Relaxed point defects in CuScZnO3 (R3m)

Each is one defect in a periodic cell, named by the atoms that it adds and removes. Nearby atoms may have rearranged, and its site needn't be the most stable one. Unless it was free, the lattice is the bulk crystal's, which may come from another functional.

Zn in place of one Cu atom (Cu24O75Sc25Zn26, charge +1), relaxed in r2SCAN:
150
Lattice="-8.0538 -4.6499 8.2815 0 9.2998 8.2815 -8.0538 4.6499 -8.2815" pbc="T T T"
O -8.05 4.651 -6.475
O -9.657 3.722 -4.401
O -6.448 3.721 -4.398
O -8.053 6.502 -4.397
Zn -9.669 3.718 -2.438
Zn -6.44 3.717 -2.436
Zn -8.055 6.515 -2.435
O -11.285 2.785 -1.84
O -8.055 2.787 -1.843
O -4.825 2.785 -1.839
O -9.668 5.581 -1.843
O -6.442 5.581 -1.844
O -8.055 8.38 -1.839
Zn -16.078 0.036 0.004
Cu -12.894 0.005 0.008
Cu -9.665 -0.001 0
Cu -6.443 0 -0.002
Cu -3.217 0.005 0.006
Cu -14.496 2.777 0.007
Cu -11.278 2.788 0.001
Cu -8.055 2.787 0
Cu -4.831 2.788 0.002
Cu -1.613 2.78 0.006
Cu -9.667 5.58 -0.001
Cu -6.442 5.58 0
Cu -3.223 5.58 0
Cu -8.055 8.371 0.002
Cu -4.833 8.37 0
Cu -9.66 11.16 0.006
Cu -6.447 11.159 0.006
O -12.903 0.003 1.827
O -9.666 0 1.822
O -6.439 0.001 1.82
O -3.202 0.004 1.826
O -14.501 2.769 1.826
O -11.279 2.785 1.824
O -8.052 2.785 1.822
O -4.827 2.786 1.824
O -1.606 2.77 1.825
O -12.886 5.575 1.822
O -9.666 5.579 1.822
O -6.439 5.579 1.823
O -3.22 5.574 1.822
O -11.271 8.369 1.82
O -8.052 8.373 1.824
O -4.834 8.369 1.822
O -9.65 11.17 1.825
O -6.454 11.17 1.826
Sc -11.268 0.929 2.837
Sc -8.052 0.93 2.836
Sc -4.838 0.93 2.837
Sc -12.881 3.722 2.837
Sc -9.66 3.72 2.833
Sc -6.445 3.719 2.833
Sc -3.225 3.722 2.837
Sc -11.273 6.508 2.835
Sc -8.053 6.504 2.833
Sc -4.833 6.507 2.836
Sc -9.665 9.291 2.836
Sc -6.44 9.291 2.837
Sc -14.472 0.942 2.896
Sc -1.632 0.942 2.891
Sc -8.052 12.061 2.887
O -11.272 -0.935 3.872
O -8.052 -0.937 3.87
O -4.833 -0.935 3.871
O -12.88 1.861 3.885
O -9.665 1.856 3.87
O -6.441 1.856 3.871
O -3.225 1.86 3.883
O -11.277 4.648 3.869
O -8.053 4.648 3.869
O -4.829 4.648 3.869
O -14.498 4.651 3.871
O -1.609 4.651 3.872
O -12.89 7.442 3.87
O -9.665 7.44 3.87
O -6.442 7.439 3.869
O -3.217 7.44 3.871
O -11.279 10.228 3.871
O -8.054 10.224 3.882
O -4.828 10.227 3.872
Zn -11.275 -0.929 5.829
Zn -8.055 -0.925 5.822
Zn -4.835 -0.928 5.828
Zn -12.881 1.864 5.845
Zn -9.664 1.861 5.828
Zn -6.446 1.861 5.828
Zn -3.228 1.864 5.843
Zn -14.496 4.651 5.829
Zn -11.275 4.652 5.827
Zn -8.055 4.65 5.826
Zn -4.835 4.651 5.827
Zn -1.613 4.652 5.829
Zn -12.882 7.437 5.822
Zn -9.666 7.438 5.828
Zn -6.444 7.438 5.827
Zn -3.227 7.438 5.823
Zn -11.275 10.228 5.828
Zn -8.055 10.224 5.842
Zn -4.833 10.228 5.829
O -11.271 0.926 6.442
O -8.055 0.925 6.442
O -4.838 0.926 6.442
O -12.889 3.727 6.441
O -9.667 3.72 6.433
O -6.444 3.72 6.433
O -3.221 3.726 6.44
O -11.28 6.512 6.442
O -8.055 6.511 6.432
O -4.83 6.512 6.44
O -1.605 6.523 6.449
O -9.671 9.298 6.442
O -6.438 9.298 6.44
O -9.658 -1.871 6.45
O -6.451 -1.87 6.452
O -14.502 6.521 6.45
O -12.898 9.298 6.452
O -3.208 9.299 6.45
Cu -8.055 0.933 8.281
Cu -4.833 0.93 8.281
Cu -9.667 3.718 8.271
Cu -6.443 3.718 8.271
Cu -3.221 3.72 8.279
Cu -11.274 6.508 8.281
Cu -8.055 6.511 8.271
Cu -4.833 6.509 8.279
O -8.054 0.921 10.104
O -9.669 3.715 10.092
O -6.439 3.715 10.092
O -11.28 6.511 10.104
O -8.054 6.513 10.092
O -4.825 6.513 10.101
Sc -8.054 -0.93 11.124
Sc -9.668 1.859 11.107
Sc -6.439 1.859 11.107
Sc -11.276 4.643 11.105
Sc -8.055 4.647 11.078
Sc -4.829 4.643 11.101
Sc -12.883 7.436 11.124
Sc -9.661 7.441 11.106
Sc -6.445 7.443 11.102
Sc -3.222 7.437 11.123
O -8.054 2.799 12.143
O -9.655 5.573 12.141
O -6.45 5.574 12.136
Zn -8.053 2.764 14.072
Zn -9.69 5.594 14.069
Zn -6.409 5.599 14.06
O -8.048 4.656 14.743

Zn in place of one Sc atom (Cu25O75Sc24Zn26, charge -1), relaxed in r2SCAN:
150
Lattice="-8.0538 -4.6499 8.2815 0 9.2998 8.2815 -8.0538 4.6499 -8.2815" pbc="T T T"
Cu -8.055 4.65 -8.269
O -8.054 4.65 -6.447
O -9.663 3.721 -4.402
O -6.445 3.721 -4.401
O -8.054 6.508 -4.402
Zn -9.668 3.719 -2.451
Zn -6.442 3.719 -2.45
Zn -8.055 6.513 -2.45
O -11.278 2.79 -1.841
O -8.055 2.791 -1.842
O -4.832 2.79 -1.841
O -9.666 5.58 -1.842
O -6.444 5.581 -1.841
O -8.055 8.372 -1.842
Cu -12.888 0 0.006
Cu -9.665 0 0.001
Cu -6.444 -0.001 0.001
Cu -3.221 0 0.005
Cu -14.499 2.789 0.006
Cu -11.278 2.789 0
Cu -8.054 2.789 0
Cu -4.831 2.789 0
Cu -1.611 2.789 0.005
Cu -9.666 5.581 0
Cu -6.443 5.581 0
Cu -3.222 5.581 0.001
Cu -8.054 8.372 0
Cu -4.832 8.37 0.001
Cu -9.665 11.161 0.005
Cu -6.444 11.161 0.005
O -12.889 0.001 1.828
O -9.665 0.004 1.823
O -6.441 0.003 1.823
O -3.218 0.001 1.827
O -14.498 2.787 1.827
O -11.276 2.789 1.822
O -8.053 2.791 1.822
O -4.831 2.789 1.822
O -1.61 2.787 1.827
O -12.884 5.577 1.822
O -9.663 5.579 1.822
O -6.443 5.579 1.822
O -3.224 5.576 1.823
O -11.272 8.37 1.822
O -8.053 8.371 1.822
O -4.835 8.369 1.823
O -9.663 11.162 1.827
O -6.445 11.162 1.827
Sc -14.494 0.931 2.844
Sc -11.271 0.921 2.837
Sc -8.053 0.917 2.833
Sc -4.836 0.921 2.837
Sc -1.614 0.932 2.843
Sc -12.892 3.727 2.836
Sc -9.667 3.718 2.836
Sc -6.44 3.718 2.836
Sc -3.216 3.727 2.837
Sc -11.286 6.516 2.832
Sc -8.054 6.513 2.836
Sc -4.821 6.516 2.834
Sc -9.674 9.301 2.837
Sc -6.433 9.3 2.837
Sc -8.054 12.086 2.844
O -11.277 -0.929 3.872
O -8.053 -0.926 3.875
O -4.831 -0.929 3.872
O -12.885 1.861 3.877
O -9.664 1.86 3.873
O -6.443 1.86 3.873
O -3.223 1.861 3.877
O -14.497 4.649 3.871
O -8.053 4.65 3.87
O -4.832 4.65 3.873
O -1.611 4.648 3.872
O -11.276 4.65 3.873
O -12.883 7.438 3.874
O -9.665 7.44 3.873
O -6.443 7.439 3.873
O -3.225 7.438 3.875
O -11.274 10.231 3.872
O -8.054 10.228 3.877
O -4.833 10.23 3.873
Zn -11.27 -0.934 5.824
Zn -8.055 -0.936 5.826
Zn -4.839 -0.934 5.824
Zn -12.885 1.862 5.83
Zn -9.665 1.86 5.83
Zn -6.444 1.859 5.83
Zn -3.224 1.862 5.83
Zn -14.499 4.658 5.823
Zn -11.277 4.652 5.83
Zn -8.055 4.651 5.829
Zn -4.832 4.652 5.83
Zn -1.61 4.658 5.824
Zn -12.893 7.444 5.826
Zn -9.667 7.441 5.83
Zn -6.443 7.441 5.83
Zn -3.216 7.444 5.827
Zn -11.284 10.228 5.824
Zn -8.055 10.228 5.83
Zn -4.826 10.228 5.824
O -9.665 -1.862 6.449
O -6.445 -1.861 6.449
O -11.277 0.927 6.439
O -8.055 0.927 6.436
O -4.832 0.927 6.439
O -12.891 3.722 6.439
O -9.666 3.721 6.429
O -6.444 3.72 6.429
O -3.219 3.722 6.439
O -14.499 6.512 6.449
O -11.28 6.513 6.436
O -8.055 6.511 6.429
O -4.83 6.512 6.436
O -1.61 6.512 6.449
O -12.889 9.3 6.45
O -9.669 9.303 6.439
O -6.441 9.303 6.439
O -3.22 9.301 6.449
Cu -8.055 0.927 8.278
Cu -4.834 0.931 8.282
Cu -9.667 3.719 8.274
Cu -6.442 3.72 8.274
Cu -3.223 3.721 8.282
Cu -11.279 6.512 8.279
Cu -8.054 6.513 8.274
Cu -4.83 6.512 8.278
O -8.054 0.92 10.099
O -9.682 3.71 10.085
O -6.429 3.712 10.086
O -11.284 6.515 10.101
O -8.053 6.528 10.085
O -4.824 6.516 10.099
Sc -8.054 -0.922 11.123
Sc -9.642 1.902 11.11
Sc -6.466 1.903 11.109
Sc -11.227 4.648 11.11
Zn -8.053 4.65 11.119
Sc -4.881 4.649 11.109
Sc -12.879 7.435 11.124
Sc -9.639 7.399 11.109
Sc -6.468 7.399 11.11
Sc -3.229 7.436 11.123
O -8.054 2.759 12.163
O -9.689 5.594 12.162
O -6.416 5.596 12.164
Zn -8.054 2.803 14.094
Zn -9.654 5.574 14.093
Zn -6.454 5.575 14.094
O -8.054 4.65 14.742
